Relaxed crystal structures

CrPd2 (Immm), relaxed in r2SCAN:
{"group": "Immm", "cell": {"a": 2.794, "b": 3.778, "c": 8.35}, "sites": [["Cr", "2a", 0, 0, 0], ["Pd", "4i", 0, 0, 0.3365]]}

CrNi2 (Immm), relaxed in r2SCAN:
{"group": "Immm", "cell": {"a": 2.492, "b": 3.576, "c": 7.476}, "sites": [["Cr", "2a", 0, 0, 0], ["Ni", "4i", 0, 0, 0.3308]]}

CrPt2 (Immm), relaxed in r2SCAN:
{"group": "Immm", "cell": {"a": 2.745, "b": 3.8, "c": 8.426}, "sites": [["Cr", "2a", 0, 0, 0], ["Pt", "4i", 0, 0, 0.3384]]}

MnAg2 (Immm), relaxed in r2SCAN:
{"group": "Immm", "cell": {"a": 3.169, "b": 3.552, "c": 8.911}, "sites": [["Mn", "2a", 0, 0, 0], ["Ag", "4i", 0, 0, 0.3373]]}

MnCd2 (Immm), relaxed in r2SCAN:
{"group": "Immm", "cell": {"a": 3.023, "b": 4.255, "c": 8.962}, "sites": [["Mn", "2a", 0, 0, 0], ["Cd", "4i", 0, 0, 0.337]]}

MnAg2 (P4/nmm), relaxed in r2SCAN:
{"group": "P4/nmm", "origin": 2, "cell": {"a": 2.876, "c": 12.039}, "sites": [["Mn", "2c", 0.25, 0.25, 0.0769], ["Ag", "2c", 0.25, 0.25, 0.7597], ["Ag", "2c", 0.25, 0.25, 0.4138]]}

MnAg2 (I4/mmm), relaxed in r2SCAN:
{"group": "I4/mmm", "cell": {"a": 3.345, "c": 8.966}, "sites": [["Mn", "2a", 0, 0, 0], ["Ag", "4e", 0, 0, 0.3376]]}
